Relaxed crystal structures

Ni7MnO8 (Fm-3m), relaxed in r2SCANh:
{"group": "Fm-3m", "cell": {"a": 8.385}, "sites": [["Mn", "4a", 0, 0, 0], ["Ni", "4b", 0.5, 0.5, 0.5], ["Ni", "24d", 0, 0.25, 0.25], ["O", "8c", 0.25, 0.25, 0.25], ["O", "24e", 0.2544, 0, 0]]}

Ni37MnO38 (R-3), relaxed in r2SCAN+U:
{"group": "R-3", "cell": {"a": 12.921, "c": 14.493}, "sites": [["Mn", "3a", 0, 0, 0], ["Ni", "3b", 0, 0, 0.5], ["Ni", "18f", 0.1587, 0.8945, 0.0001], ["Ni", "18f", 0.4211, 0.0527, 0], ["Ni", "18f", 0.316, 0.7895, 0.0002], ["Ni", "18f", 0.1575, 0.8945, 0.5], ["Ni", "18f", 0.4203, 0.0518, 0.5005], ["Ni", "18f", 0.3156, 0.7898, 0.4991], ["O", "6c", 0, 0, 0.25], ["O", "18f", 0.144, 0.0181, 0.0857], ["O", "18f", 0.8244, 0.2283, 0.0828], ["O", "18f", 0.5087, 0.4388, 0.083], ["O", "18f", 0.3507, 0.5438, 0.0834], ["O", "18f", 0.2987, 0.9121, 0.0834], ["O", "18f", 0.0356, 0.7551, 0.0831]]}

Ni8MnO9 (P-31m), relaxed in r2SCAN+U:
{"group": "P-31m", "cell": {"a": 5.158, "c": 7.288}, "sites": [["Mn", "1a", 0, 0, 0], ["Ni", "2c", "1/3", "2/3", 0], ["Ni", "6k", 0.3336, 0, 0.3354], ["O", "6k", 0.6578, 0, 0.1706], ["O", "1b", 0, 0, 0.5], ["O", "2d", "1/3", "2/3", 0.5]]}

Ni3As4O8 (P-421c), relaxed in r2SCAN+U:
{"group": "P-42_1c", "cell": {"a": 8.238, "c": 5.488}, "sites": [["Ni", "2a", 0, 0, 0], ["Ni", "4d", 0, 0.5, 0.0013], ["As", "8e", 0.1786, 0.1701, 0.8006], ["O", "8e", 0.3801, 0.1271, 0.7529], ["O", "8e", 0.2076, 0.3424, 0.0178]]}

Ni38TeO40 (Cm), relaxed in r2SCAN+U:
{"group": "Cm", "cell": {"a": 9.832, "b": 14.859, "c": 10.305, "beta": 99.9}, "sites": [["Te", "2a", 0.0132, 0, -0.0082], ["Ni", "2a", 0.4936, 0, 0.7531], ["Ni", "2a", 0.7471, 0, 0.621], ["Ni", "2a", -0.0015, 0, 0.4964], ["Ni", "2a", 0.2532, 0, 0.3815], ["Ni", "2a", 0.5018, 0, 0.2533], ["Ni", "2a", 0.7448, 0, 0.1255], ["Ni", "4b", -0.0035, 0.2047, 0.0005], ["Ni", "4b", 0.2541, 0.1979, 0.8725], ["Ni", "4b", 0.5011, 0.2009, 0.749], ["Ni", "4b", 0.7502, 0.2003, 0.6243], ["Ni", "4b", 0, 0.2006, 0.4994], ["Ni", "4b", 0.2499, 0.1995, 0.3772], ["Ni", "4b", 0.5002, 0.1998, 0.2514], ["Ni", "4b", 0.7453, 0.2026, 0.1259], ["Ni", "4b", -0.0064, 0.4029, -0.0029], ["Ni", "4b", 0.2434, 0.3972, 0.8737], ["Ni", "4b", 0.5026, 0.3986, 0.74], ["Ni", "4b", 0.7596, 0.3997, 0.1296], ["Ni", "4b", 0.0002, 0.3997, 0.5023], ["Ni", "4b", 0.2487, 0.3995, 0.374], ["Ni", "4b", 0.4984, 0.398, 0.2536], ["Ni", "4b", 0.7509, 0.4023, 0.631], ["O", "2a", 0.1332, 0, 0.1953], ["O", "2a", 0.3814, 0, 0.0764], ["O", "2a", 0.6261, 0, 0.9375], ["O", "2a", 0.8771, 0, 0.8086], ["O", "2a", 0.1148, 0, 0.6752], ["O", "2a", 0.3759, 0, 0.5645], ["O", "2a", 0.6253, 0, 0.4381], ["O", "2a", 0.8739, 0, 0.3092], ["O", "4b", 0.1235, 0.1982, 0.1879], ["O", "4b", 0.3742, 0.1984, 0.0629], ["O", "4b", 0.6251, 0.2021, 0.9374], ["O", "4b", 0.8742, 0.1979, 0.8122], ["O", "4b", 0.1263, 0.1999, 0.6868], ["O", "4b", 0.375, 0.2002, 0.5621], ["O", "4b", 0.6246, 0.2, 0.4375], ["O", "4b", 0.8743, 0.2009, 0.3131], ["O", "4b", 0.1242, 0.399, 0.1879], ["O", "4b", 0.3663, 0.3934, 0.0653], ["O", "4b", 0.6197, 0.3961, 0.9386], ["O", "4b", 0.8827, 0.3935, 0.8094], ["O", "4b", 0.1268, 0.4006, 0.6872], ["O", "4b", 0.3727, 0.3993, 0.5599], ["O", "4b", 0.6248, 0.3994, 0.437], ["O", "4b", 0.876, 0.3991, 0.3164]]}

Ni9MnO10 (C2/m), relaxed in r2SCAN+U:
{"group": "C2/m", "cell": {"a": 9.861, "b": 14.882, "c": 5.155, "beta": 100.03}, "sites": [["Mn", "4g", 0, 0.2, 0], ["Ni", "2a", 0, 0, 0], ["Ni", "4g", 0, 0.4009, 0], ["Ni", "2d", 0, 0.5, 0.5], ["Ni", "4h", 0, 0.3008, 0.5], ["Ni", "4h", 0, 0.0991, 0.5], ["Ni", "4i", 0.2516, 0, 0.7499], ["Ni", "8j", 0.2507, 0.1995, 0.7498], ["Ni", "8j", 0.2493, 0.4009, 0.7483], ["O", "4i", 0.1244, 0, 0.3736], ["O", "4i", 0.3761, 0, 0.1265], ["O", "8j", 0.1274, 0.1997, 0.3851], ["O", "8j", 0.1237, 0.3999, 0.3741], ["O", "8j", 0.3717, 0.1973, 0.128], ["O", "8j", 0.372, 0.4025, 0.1278]]}

Ni11Mn2O13 (P-1), relaxed in r2SCAN+U:
{"group": "P-1", "cell": {"a": 5.17, "b": 6.674, "c": 7.895, "alpha": 85.2, "beta": 109.11, "gamma": 75.01}, "sites": [["Mn", "2i", 0.078, 0.8447, 0.3843], ["Ni", "1a", 0, 0, 0], ["Ni", "2i", 0.1554, 0.691, 0.7721], ["Ni", "2i", 0.2304, 0.5377, 0.1516], ["Ni", "2i", 0.3083, 0.3855, 0.5391], ["Ni", "2i", 0.384, 0.2319, 0.9239], ["Ni", "2i", 0.4596, 0.0782, 0.3047], ["O", "1e", 0.5, 0.5, 0], ["O", "2i", 0.5684, 0.3509, 0.3781], ["O", "2i", 0.6479, 0.1934, 0.7737], ["O", "2i", 0.7244, 0.0431, 0.1491], ["O", "2i", 0.7976, 0.8793, 0.5401], ["O", "2i", 0.8864, 0.7316, 0.9245], ["O", "2i", 0.9598, 0.5695, 0.3058]]}
